Relaxed structures: AuIr on amorphous ZrO2

The learned potential PET-MAD made the oxide and the electrode by melting and quenching. DFT then relaxed the atoms toward forces of 0.1 eV/Å.

A periodic stack of oxide and electrode (Au39Ir39O84Zr42), relaxed in r2SCAN:
204
Lattice="10.5 0 0 0 10.5 0 0 0 27.5241" pbc="T T T"
Zr 3.048 2.479 0.09
Zr 0.721 5.879 0.26
Zr 9.015 9.29 0.584
O 7.656 7.592 0.7
Zr 9.65 2.301 0.824
Zr 6.39 0.995 0.953
O 0.101 4.158 1.085
O 10.36 7.679 1.081
O 10.361 0.33 1.202
O 3.171 0.456 1.203
O 4.889 2.693 1.198
O 4.679 8.077 1.202
O 7.619 2.76 1.368
O 7.333 9.821 1.737
Zr 6.363 4.382 1.797
O 4.482 5.564 1.812
O 2.217 2.603 2.027
O 2.21 8.757 2.04
O 1.735 6.011 2.119
Zr 1.528 0.179 2.418
Zr 6.726 7.938 2.39
Zr 3.465 7.17 2.671
O 7.229 5.904 2.836
O 10.05 2.444 2.924
O 5.582 0.864 2.95
Zr 0.967 4.026 3.119
Zr 0.377 7.556 3.075
Zr 4.034 2.368 3.227
O 8.569 8.016 3.384
O 10.155 5.651 3.531
O 5.634 3.745 3.632
O 0.246 9.575 3.626
O 5.125 7.75 3.84
O 8.278 0.64 4.041
O 2.604 0.878 4.011
O 2.872 4.003 4.06
O 2.113 7.351 4.261
Zr 8.486 6.161 4.585
Zr 6.32 0.594 4.863
Zr 9.245 2.329 4.902
O 8.267 4.195 4.944
O 0.558 3.384 5.062
Zr 9.235 9.603 5.065
O 4.66 1.952 5.191
O 10.055 7.588 5.393
O 7.222 9.2 5.47
Zr 6.128 3.92 5.594
O 6.673 6.163 5.677
O 7.191 2.136 5.847
Zr 3.066 0.483 5.94
Zr 5.508 7.866 5.865
O 4.827 9.929 5.869
O 9.82 0.745 6.083
Zr 2.511 3.914 6.067
Zr 1.707 7.573 6.196
O 1.75 9.567 6.313
O 4.427 4.392 6.446
O 3.724 7.429 6.429
O 1.576 5.556 6.7
O 2.425 2.096 6.931
Au 10.052 0.401 8.451
Au 4.963 10.363 8.528
Au 7.321 4.376 8.588
Au 9.899 5.576 8.614
Au 2.466 6.048 8.69
Au 10.192 8.216 8.653
Au 7.551 9.335 8.744
Au 7.324 1.563 8.813
Au 2.291 1.303 9.037
Au 9.691 3.002 9.033
Au 5.24 7.665 9.288
Au 2.635 8.922 9.369
Au 4.852 4.866 9.681
Au 7.795 6.881 9.86
Au 4.959 2.129 10.078
Au 1.815 3.911 10.256
Ir 0.653 6.574 10.799
Ir 0.456 9.662 10.803
Ir 0.237 1.601 11.015
Ir 3.29 6.793 11.032
Au 4.897 9.859 11.225
Au 7.163 3.486 11.302
Au 8.306 10.42 11.377
Ir 9.937 4.174 11.632
Au 2.875 1.095 11.664
Ir 3.923 3.635 12.134
Ir 6.742 8.127 12.189
Ir 9.498 8.07 12.169
Ir 5.46 5.765 12.324
Ir 8.028 5.902 12.36
Ir 1.702 8.167 12.618
Au 6.319 1.238 12.779
Ir 1.406 3.022 12.914
Ir 9.197 2.006 13.049
Ir 4.251 7.928 13.194
Ir 2.779 5.703 13.314
Ir 0.188 5.997 13.298
Au 0.862 0.171 13.427
Ir 3.703 10.414 13.864
Ir 6.08 3.762 13.964
Ir 8.847 4.241 14.125
Ir 7.883 7.561 14.384
Ir 6.014 9.458 14.407
Ir 3.461 3.59 14.635
Ir 10.425 8.274 14.623
Au 8.562 10.31 14.658
Ir 4.953 6.032 14.845
Ir 0.877 4.171 15.127
Ir 2.498 8.445 15.165
Ir 5.155 1.567 15.362
Ir 10.269 1.825 15.424
Ir 7.644 2.217 15.358
Ir 7.241 5.401 15.745
Au 2.454 1.404 15.77
Ir 9.694 6.106 15.78
Ir 2.703 5.911 15.937
Ir 0.513 10.094 16.332
Ir 6.144 7.825 16.396
Ir 4.344 9.753 16.39
Ir 5.234 3.922 16.47
Ir 8.794 8.403 16.691
Ir 9.202 3.764 16.768
Ir 0.98 7.536 17.022
Au 6.908 0.071 17.128
Au 3.749 7.583 17.939
Au 1.119 4.9 17.957
Au 9.317 1.002 18.073
Au 1.387 2.115 18.211
Au 4.138 2.168 18.209
Au 7.017 2.763 18.259
Au 6.476 5.747 18.375
Au 2.199 9.939 18.42
Au 3.805 4.926 18.472
Au 9.282 6.276 18.657
Au 7.361 8.413 18.976
Au 10.148 9.051 19.024
Au 4.84 10.063 18.975
Au 9.653 3.46 19.316
O 6.247 3.25 20.562
O 4.232 5.358 20.86
O 5.109 0.129 21.055
O 6.71 8.186 21.192
O 3.084 2.084 21.301
O 8.039 5.332 21.269
Zr 6.204 6.244 21.284
O 1.511 4.758 21.443
O 0.771 7.189 21.363
O 7.763 1.231 21.543
Zr 10.089 5.547 21.508
O 9.911 3.327 21.643
Zr 4.599 3.392 21.644
Zr 0.44 9.207 21.788
Zr 7.804 3.168 21.901
Zr 2.762 6.512 21.894
O 2.619 8.764 21.883
O 1.133 0.586 21.965
Zr 3.363 0.111 22.103
Zr 6.817 10.118 22.072
Zr 1.417 2.84 22.319
O 8.948 9.284 22.271
O 4.752 7.041 22.609
O 6.082 4.615 22.757
O 3.168 4.001 23.094
O 5.353 2.27 23.349
O 9.815 5.691 23.427
O 5.05 9.894 23.512
O 2.839 0.96 23.908
O 8.214 3.088 23.945
O 2.452 6.514 23.851
O 0.433 8.687 23.879
O 7.418 0.099 24.15
O 0.956 3.196 24.32
Zr 5.13 7.93 24.342
Zr 8.901 9.167 24.297
O 7.208 7.872 24.371
Zr 5.855 3.978 24.697
O 9.885 0.452 24.941
Zr 2.588 4.554 24.942
Zr 4.776 1.016 25.009
Zr 9.504 4.622 25.088
O 7.462 5.18 25.125
O 4.513 5.501 25.198
Zr 1.679 7.824 25.268
O 3.489 8.752 25.257
Zr 1.331 0.851 25.415
Zr 8.214 1.605 25.366
O 3.927 2.995 25.575
O 0.965 5.737 25.688
O 6.314 2.223 25.85
O 8.957 8.517 26.249
O 3.232 0.776 26.343
Zr 7.524 6.837 26.348
O 5.532 7.514 26.332
O 9.267 3.018 26.398
O 1.382 9.556 26.425
O 9.307 5.82 26.759
O 1.122 2.048 27.007
O 5.383 10.459 27.031
O 2.761 4.584 27.197
O 2.567 7.258 27.17
O 8.24 0.718 27.327
Zr 4.391 6.092 27.334
O 6.277 5.242 27.476
Zr 3.472 9.386 27.457

A periodic stack of oxide and electrode (Au39Ir39O84Zr42), relaxed in r2SCAN:
204
Lattice="10.5 0 0 0 10.5 0 0 0 27.7459" pbc="T T T"
Zr 1.974 2.9 0.183
Zr 6.591 5.446 0.324
O 5.757 9.451 0.28
Zr 7.009 0.729 0.372
O 2.873 1.025 0.505
Zr 9.235 3.045 0.592
O 0.501 4.327 0.876
O 2.616 6.161 1.255
O 10.42 6.976 1.312
Zr 8.887 8.531 1.344
O 0.096 1.854 1.497
O 8.453 4.864 1.465
O 7.587 2.462 1.621
Zr 1.832 8.193 1.678
O 5.563 0.934 1.964
O 3.179 3.124 1.985
O 5.683 4.792 2.021
O 0.193 9.41 2.035
O 8.226 10.398 2.181
O 3.298 9.542 2.332
Zr 3.638 1.162 2.495
O 7.769 7.5 2.561
Zr 3.604 5.018 2.681
Zr 10.425 5.416 2.699
Zr 10.221 0.632 3.043
Zr 7.273 3.991 3.119
O 1.721 1.099 3.513
O 2.112 7.598 3.564
O 5.848 9.284 3.617
Zr 6.866 0.583 3.709
O 1.624 4.769 3.677
O 4.489 6.609 3.664
O 6.084 2.637 3.937
O 9.188 4.363 3.893
O 8.714 1.685 4.03
Zr 3.986 8.643 4.155
O 10.134 6.762 4.282
Zr 7.062 7.816 4.411
O 4.091 0.707 4.495
O 3.966 4.103 4.589
O 6.941 5.586 4.622
O 8.109 9.527 4.751
O 0.056 10.476 5.135
Zr 2.052 0.678 5.431
Zr 1.328 7.21 5.466
O 2.603 9.171 5.545
Zr 1.991 4.033 5.609
Zr 4.911 5.778 5.641
O 0.619 2.493 5.723
Zr 5.072 2.461 5.743
Zr 8.958 5.457 5.712
O 5.344 7.77 5.676
O 6.699 1.166 5.794
Zr 9.166 1.957 6.014
O 2.906 5.994 6.044
O 0.449 5.304 6.235
O 8.22 7.345 6.209
O 3.058 2.312 6.271
O 8.406 3.71 6.445
Zr 9.287 9.271 6.408
O 5.474 4.156 6.708
O 0.388 8.221 6.821
O 9.022 0.486 7.324
Au 6.076 0.413 7.67
Au 7.895 7.613 8.489
Au 5.089 7.681 8.639
Au 0.32 5.077 8.777
Au 2.874 9.612 8.898
Au 5.501 4.884 9.022
Au 2.845 4.23 9.051
Au 8.195 4.896 9.143
Au 2.453 6.959 9.244
Au 1.93 1.663 9.289
Au 9.736 2.518 9.342
Au 4.756 2.273 9.525
Ir 5.517 10.181 9.99
Ir 7.232 2.748 10.608
Ir 9.43 8.567 10.624
Ir 0.033 0.287 10.689
Ir 6.813 8.142 10.81
Ir 7.889 0.109 10.899
Au 0.463 6.371 11.197
Ir 3.317 0.418 11.339
Au 1.038 3.676 11.291
Au 3.738 5.621 11.345
Ir 4.133 8.411 11.253
Ir 6.516 5.491 11.449
Ir 1.565 8.837 11.438
Ir 8.862 4.488 11.863
Ir 5.694 1.179 12.05
Ir 9.276 1.967 12.158
Ir 8.451 6.965 12.398
Au 3.635 2.988 12.503
Ir 1.325 1.379 12.744
Ir 7.032 3.043 13.133
Ir 5.785 7.444 13.059
Au 9.746 9.798 13.238
Ir 7.084 9.783 13.342
Ir 3.191 7.452 13.462
Ir 4.474 9.79 13.47
Au 2.059 5.013 13.575
Ir 5.167 4.997 13.619
Ir 1.903 9.664 13.845
Au 0.473 7.325 13.851
Ir 0.012 3.33 13.999
Ir 9.046 5.367 14.343
Ir 5.798 1.238 14.649
Ir 8.43 1.421 14.658
Ir 8.281 7.866 14.731
Ir 3.203 1.207 14.778
Ir 0.569 1.018 15.175
Ir 6.978 4.446 15.284
Ir 6.062 6.816 15.582
Ir 4.632 3.276 15.652
Au 3.516 5.847 15.91
Au 1.899 3.336 15.998
Ir 9.979 9.296 15.982
Ir 7.393 9.921 15.978
Au 4.681 9.418 16.076
Au 0.599 5.793 16.204
Au 2.121 8.304 16.189
Ir 9.331 3.528 16.329
Ir 6.911 2.346 16.7
Ir 8.294 6.052 16.819
Ir 9.309 1.016 17.118
Ir 5.731 4.872 17.444
Au 3.526 1.454 17.567
Au 6.652 8.105 17.927
Au 1.347 10.214 18.03
Au 9.878 7.944 18.292
Au 2.045 6.643 18.442
Au 0.841 2.477 18.506
Au 6.779 0.24 18.607
Au 3.18 4.041 18.632
Au 4.05 9.379 18.616
Au 9.957 5.253 18.804
Au 8.536 2.842 19.042
Au 5.701 2.713 19.117
Au 4.579 6.511 19.247
Au 7.276 5.787 19.447
Au 9.536 0.16 19.548
O 0.627 4.959 20.824
O 7.659 8.429 20.805
O 4.123 9.557 20.806
Zr 2.16 6.167 21.314
O 1.182 8.05 21.313
O 5.417 2.773 21.422
Zr 9.51 8.101 21.387
O 8.52 3.063 21.511
Zr 5.924 8.953 21.598
O 9.556 10.143 21.669
O 8.796 6.151 22.124
Zr 9.845 4.377 22.217
Zr 2.629 9.346 22.154
Zr 3.708 2.669 22.39
O 2.921 4.517 22.376
O 2.527 1.019 22.524
O 3.364 7.346 22.492
O 6.747 0.046 22.585
Zr 6.943 2.892 22.806
O 6.15 7.329 22.806
O 0.928 6.063 23.288
O 4.485 9.424 23.318
O 9.435 8.39 23.468
Zr 8.694 10.318 23.49
O 0.444 3.346 23.733
O 6.064 4.456 23.835
O 5.178 2.076 23.875
O 8.492 4.122 23.889
Zr 7.657 6.066 23.906
O 1.482 9.51 23.895
Zr 4.567 7.426 24.223
O 7.755 1.668 24.251
O 2.994 2.904 24.415
Zr 1.927 4.677 24.376
O 10.149 0.823 24.492
Zr 1.713 1.087 24.531
Zr 5.626 0.17 24.564
Zr 0.625 7.749 24.695
O 3.929 5.417 25.04
O 7.32 9.559 24.962
O 9.243 6.43 25.139
Zr 9.35 2.642 25.215
O 2.684 7.485 25.206
O 6.383 6.808 25.265
Zr 4.908 3.619 25.438
O 3.259 0.399 25.531
O 4.934 8.913 25.699
O 1.277 5.519 26.132
O 0.927 2.329 26.249
O 5.634 1.049 26.519
O 9.255 4.187 26.591
O 0.187 7.96 26.59
Zr 6.774 8.373 26.579
O 6.316 4.026 26.767
Zr 3.164 6.361 26.946
O 8.511 1.743 26.961
O 3.4 3.989 27.028
Zr 9.964 6.069 27.057
Zr 3.947 10.059 27.259
O 5.109 6.641 27.523
O 8.199 9.585 27.508
O 8.003 6.964 27.619
O 2.835 8.388 27.657

A periodic stack of oxide and electrode (Au39Ir39O84Zr42), relaxed in r2SCAN:
204
Lattice="10.5 0 0 0 10.5 0 0 0 27.4515" pbc="T T T"
Zr 4.434 0.443 0.071
O 2.832 1.983 0.1
Zr 7.435 9.275 0.092
O 9.446 2.997 0.249
Zr 3.736 3.954 0.237
O 5.415 5.259 0.154
Zr 7.529 1.987 0.284
O 5.412 2.371 0.373
O 1.452 7.968 0.472
O 0.696 0.596 0.764
O 9.412 8.58 0.834
O 8.597 0.379 0.933
O 2.678 5.547 1.045
O 7.723 5.802 1.137
O 3.045 10.013 1.103
O 6.149 0.037 1.209
O 10.497 5.631 1.563
O 1.216 3.173 1.698
Zr 5.754 6.523 1.701
O 4.393 7.948 1.9
O 7.04 8.175 1.969
Zr 2.259 1.367 2.142
O 7.494 2.852 2.15
O 3.887 3.627 2.346
Zr 9.635 3.608 2.26
Zr 2.367 8.396 2.263
Zr 8.992 6.964 2.369
Zr 9.864 10.258 2.427
O 4.266 1.039 2.5
Zr 2.15 4.733 2.933
Zr 5.647 2.442 2.952
Zr 5.402 9.624 2.972
O 0.023 8.24 3.107
O 1.423 10.214 3.072
O 9.991 1.763 3.184
O 8.65 5.031 3.318
O 5.777 5.884 3.542
O 2.279 6.715 3.543
O 6.358 0.707 3.908
O 3.618 9.319 3.889
O 0.384 4.149 4.042
O 8.801 9.924 4.09
O 2.241 1.937 4.231
O 8.533 7.173 4.471
O 6.19 8.718 4.694
O 5.487 3.124 4.831
O 2.927 4.662 4.883
Zr 2.395 10.378 5.102
Zr 0.197 2.268 5.181
Zr 9.268 5.261 5.194
Zr 6.167 6.765 5.241
Zr 10.111 8.532 5.238
Zr 7.371 10.209 5.527
O 0.404 0.283 5.559
Zr 2.439 6.589 5.615
O 1.714 8.54 5.69
O 9.012 3.292 5.794
O 0.239 6.514 5.753
Zr 3.454 2.973 5.953
O 4.372 6.82 6.013
O 7.33 5.295 6.117
O 3.662 0.93 6.238
Zr 6.765 3.276 6.433
O 7.274 1.395 6.529
O 1.524 2.927 6.589
O 8.714 9.056 6.553
O 4.924 3.439 7.291
Au 4.921 10.154 7.428
Au 1.437 4.77 7.896
Au 6.755 8.44 8.289
Au 2.831 6.955 8.657
Au 9.503 8.83 9.003
Au 8.139 2.35 9.08
Au 8.251 6.247 9.3
Au 10.47 1.012 9.376
Au 5.382 6.17 9.405
Au 4.759 3.335 9.505
Au 1.704 9.338 9.606
Au 6.28 0.481 9.679
Au 2.005 2.827 9.813
Au 0.422 6.389 9.854
Au 4.388 8.871 9.886
Au 9.943 3.884 10.511
Au 7.144 4.165 10.785
Au 3.86 1.007 10.867
Au 3.08 5.363 10.905
Au 6.957 8.08 11.017
Au 8.571 10.355 11.123
Au 10.475 8.476 11.706
Au 1.33 0.663 11.843
Ir 6.741 1.809 12.07
Au 2.917 8.068 12.131
Ir 4.664 3.331 12.194
Ir 8.63 6.181 12.18
Ir 1.513 3.441 12.439
Au 5.759 5.901 12.374
Ir 9.409 1.964 12.517
Au 5.255 9.747 12.5
Ir 0.922 6.122 12.682
Ir 9.844 4.281 13.575
Ir 3.133 5.15 13.635
Ir 7.749 0.107 13.746
Ir 7.219 8.039 13.692
Ir 10.349 10.089 13.891
Au 2.972 10.359 14.023
Ir 3.144 2.611 14.215
Ir 9.686 7.373 14.205
Ir 5.438 1.542 14.298
Ir 7.817 2.822 14.369
Au 4.544 7.322 14.403
Ir 0.677 2.043 14.452
Ir 5.457 4.207 14.574
Ir 7.683 5.542 14.566
Ir 1.625 8.025 14.733
Ir 1.069 5.517 15.303
Ir 5.717 9.636 15.25
Ir 9.264 0.9 15.853
Ir 9.791 3.616 16.113
Ir 3.609 5.184 16.179
Ir 7.66 8.014 16.185
Ir 10.111 8.956 16.192
Ir 1.887 3.24 16.436
Ir 3.332 8.706 16.365
Au 1.587 0.39 16.49
Ir 4.539 2.753 16.524
Ir 6.717 1.292 16.569
Ir 7.143 3.901 16.632
Ir 9.429 6.234 16.553
Ir 5.973 6.16 16.731
Ir 4.363 0.325 17.3
Ir 5.68 8.65 17.726
Ir 8.136 10 17.774
Ir 8.582 2.196 18.043
Au 1.312 5.827 17.977
Ir 3.895 6.862 18.125
Au 3.559 4.135 18.686
Au 0.214 8.246 18.668
Au 2.599 1.538 18.828
Au 8.947 4.881 18.78
Au 7.925 7.447 18.915
Ir 2.993 9.225 18.852
Au 10.491 0.438 18.977
Au 0.492 3.177 18.963
Au 6.209 5.044 19.095
Au 6.305 1.157 19.188
O 1.457 6.03 20.411
O 3.645 4.264 20.905
O 2.541 9.273 20.886
O 4.994 1.25 20.957
O 6.608 4.089 21.04
Zr 4.641 9.691 21.122
Zr 3.287 6.238 21.215
O 10.103 8.108 21.212
O 6.63 9.399 21.207
Zr 0.72 9.819 21.551
Zr 4.961 3.052 21.793
O 9.587 4.396 21.848
O 4.628 7.656 21.811
Zr 0.283 6.187 21.97
O 7.017 6.536 22.006
Zr 8.087 8.392 21.952
O 1.287 1.288 22.257
Zr 7.727 4.726 22.592
O 1.956 7.068 22.749
Zr 0.264 2.9 22.816
O 9.208 10.005 22.81
O 1.294 4.603 23.078
O 4.118 10.197 23.113
O 4.126 5.39 23.197
O 9.243 6.779 23.241
O 3.799 2.555 23.44
O 6.305 3.483 23.396
O 1.466 9.568 23.372
Zr 5.547 6.777 23.497
O 9.114 2.431 23.747
O 6.636 0.862 23.796
O 7.046 8.483 23.897
Zr 2.574 0.767 24.012
Zr 8.596 0.579 24.412
Zr 2.732 4.321 24.547
O 7.134 5.748 24.552
Zr 2.292 8.02 24.556
O 4.365 8.003 24.576
O 1.485 2.494 24.672
Zr 5.533 9.783 24.661
Zr 5.739 2.458 25.002
Zr 8.807 7.379 25.111
O 4.352 0.915 25.429
O 2.398 6.182 25.454
O 0.4 7.772 25.576
O 4.33 3.816 25.7
O 2.163 9.875 25.69
O 10.269 0.891 25.789
O 8.888 9.345 25.781
O 7.229 3.347 26.126
O 7.117 0.684 26.153
O 9.439 5.768 26.279
O 7.29 7.411 26.549
O 1.698 4.149 26.565
O 5.418 9.315 26.621
Zr 7.374 5.308 26.683
Zr 0.309 9.553 26.754
Zr 0.747 2.317 26.913
Zr 0.957 6.12 27.139

A periodic stack of oxide and electrode (Au39Ir39O84Zr42), relaxed in r2SCAN:
204
Lattice="10.5 0 0 0 10.5 0 0 0 27.3982" pbc="T T T"
O 5.527 4.306 0.044
Zr 7.142 5.771 0.144
Zr 6.68 9.16 0.065
Zr 3.067 10.009 0.053
O 7.54 0.493 0.201
O 8.095 3.573 0.181
Zr 6.255 2.3 0.305
Zr 3.631 6.333 0.464
O 1.632 6.513 0.604
O 9.859 1.772 1
O 7.75 7.749 1.147
O 0.029 4.245 1.238
O 3.32 8.369 1.239
O 2.072 0.646 1.324
O 9.986 9.53 1.327
O 4.718 1.876 1.631
O 2.905 4.587 1.686
O 5.58 9.54 1.887
O 10.178 7.005 1.96
O 7.507 5.114 2.076
O 4.962 6.519 2.06
O 7.118 2.268 2.237
Zr 8.794 3.423 2.213
Zr 1.092 5.555 2.436
Zr 0.434 0.678 2.478
Zr 3.387 2.875 2.768
Zr 8.944 8.329 2.947
Zr 6.145 0.651 3.1
Zr 4.26 8.327 3.068
O 7.97 10.161 3.262
O 1.68 2.007 3.547
Zr 6.17 5.609 3.48
O 2.376 6.988 3.529
O 9.596 2 3.583
O 9.823 4.61 3.664
O 4.699 4.144 3.834
O 7.46 7.205 4
O 10.457 9.793 3.989
O 4.51 1.594 4.203
O 2.903 9.459 4.18
O 1.956 4.431 4.261
O 5.471 9.562 4.409
O 10.037 7.287 4.613
O 4.916 6.922 4.688
O 7.032 1.548 4.949
Zr 0.325 3.181 4.886
O 7.156 4.467 4.887
Zr 1.341 8.277 4.917
Zr 8.789 0.562 5.071
Zr 3.272 5.666 5.227
Zr 8.841 5.736 5.394
Zr 5.547 2.998 5.505
Zr 4.055 10.453 5.749
Zr 6.493 8.127 5.818
O 8.053 9.388 5.917
O 10.185 1.654 6.046
O 2.112 6.915 6.171
O 10.107 4.519 6.252
O 4.386 4.488 6.392
O 7.576 6.673 6.633
O 4.636 1.621 6.707
O 4.942 9.002 6.805
Au 1.732 9.907 7.246
Au 7.979 10.109 8.019
Au 7.551 2.479 8.244
Au 0.145 1.521 8.494
Au 4.392 5.252 8.682
Au 4.026 8.288 8.78
Au 4.722 2.369 8.857
Au 9.623 6.932 8.94
Au 2.142 3.425 9.029
Au 9.929 4.17 9.036
Au 1.864 6.49 9.111
Au 6.811 7.742 9.206
Au 7.218 4.981 9.257
Au 0.142 9.408 9.486
Au 2.714 0.378 9.79
Au 5.743 10.401 9.793
Au 8.549 0.803 10.235
Au 6.504 2.743 10.925
Ir 0.742 2.024 11.152
Au 4.97 5.652 11.245
Au 1.295 4.772 11.293
Ir 8.301 6.668 11.308
Au 3.242 7.915 11.265
Au 3.8 2.982 11.406
Ir 0.413 7.416 11.444
Ir 8.919 3.882 11.625
Ir 6.178 8.358 11.819
Ir 8.909 9.185 11.962
Ir 1.08 9.965 12.074
Ir 4.196 10.452 12.11
Ir 6.865 0.36 12.546
Ir 9.348 1.252 12.697
Ir 7.029 5.213 12.987
Ir 2.399 1.5 13.211
Ir 9.707 5.816 13.309
Ir 2.035 6.459 13.355
Ir 7.301 2.764 13.533
Ir 0.105 3.372 13.453
Ir 2.695 3.998 13.706
Ir 4.759 6.838 13.742
Ir 7.752 7.625 13.743
Ir 0.056 8.269 13.833
Ir 2.858 8.84 13.829
Ir 5.015 1.51 14.116
Ir 5.469 9.347 14.11
Ir 5.12 4.12 14.262
Ir 8.51 10.039 14.473
Ir 0.551 0.256 14.567
Ir 8.732 4.313 15.241
Ir 0.843 5.079 15.313
Ir 3.018 0.352 15.427
Ir 9.266 1.927 15.412
Ir 6.657 5.98 15.442
Ir 1.421 2.517 15.532
Ir 9.261 6.794 15.759
Ir 1.583 7.487 15.822
Ir 6.646 2.66 16.013
Au 3.614 5.625 15.97
Ir 4.107 8.364 16.065
Ir 6.917 8.493 16.09
Ir 5.444 0.196 16.343
Au 3.921 2.782 16.541
Au 10.178 9.163 16.736
Ir 7.898 0.399 16.831
Au 0.552 1.054 17.634
Au 0.452 3.825 17.811
Au 5.604 4.667 17.828
Au 8.357 4.875 17.922
Au 0.325 6.536 18.149
Au 3.219 10.276 18.149
Au 5.58 7.395 18.295
Au 2.843 7.631 18.44
Au 8.311 7.656 18.356
Au 7.08 2.437 18.629
Au 2.901 4.973 18.623
Au 2.779 2.309 18.913
Au 6.17 10.051 18.859
Au 8.977 10.478 19.109
O 0.007 3.271 20.83
O 10.324 10.25 20.791
O 6.935 2.669 20.883
O 7 6.14 20.908
O 2.414 1.484 21.107
O 5.166 0.38 21.178
O 10.059 6.864 21.196
O 2.21 8.216 21.277
O 4.707 8.209 21.285
Zr 7.077 0.701 21.424
O 4.38 4.584 21.45
Zr 0.308 1.547 21.7
Zr 6.437 4.376 21.689
Zr 10.282 5.015 21.814
Zr 3.473 6.61 21.824
Zr 0.277 8.636 21.813
Zr 6.567 7.685 21.937
Zr 3.498 10.009 21.911
O 7.822 9.309 22.089
Zr 3.065 3.146 22.177
O 1.907 5.124 22.175
O 8.886 1.515 22.49
O 8.362 4.551 22.715
O 1.619 10.07 22.934
O 5.189 6.556 23.148
O 1.22 2.594 23.238
O 3.776 1.566 23.379
O 6.642 0.673 23.505
O 6.089 3.546 23.516
O 2.755 7.239 23.701
O 4.28 9.402 23.713
O 10.456 5.577 23.775
O 7.654 7.368 23.768
O 10.138 8.812 23.772
Zr 7.885 2.405 24.074
O 3.28 4.021 24.082
Zr 8.177 9.465 24.243
Zr 1.823 5.561 24.565
Zr 8.55 5.728 24.566
Zr 1.709 8.943 24.752
Zr 4.962 0.614 24.873
Zr 4.828 7.615 24.968
O 8.751 0.73 25.103
Zr 2.168 2.244 25.062
O 9.034 3.666 25.114
Zr 5.055 4.067 25.29
O 6.288 9.212 25.277
O 2.728 0.253 25.458
O 6.748 5.352 25.454
O 6.41 2.221 25.62
O 0.932 7.129 25.591
O 3.821 5.78 25.811
O 1.359 4.074 25.912
O 3.992 2.435 25.996
O 0.469 1.674 26.112
O 3.32 8.347 26.056
O 8.728 8.884 26.3
O 9.048 6.079 26.606
O 0.863 9.438 26.618
Zr 10.141 3.406 26.826
O 4.954 0.093 26.923
Zr 9.605 0.23 26.948
O 5.654 7.268 26.951
Zr 10.373 7.627 27.355
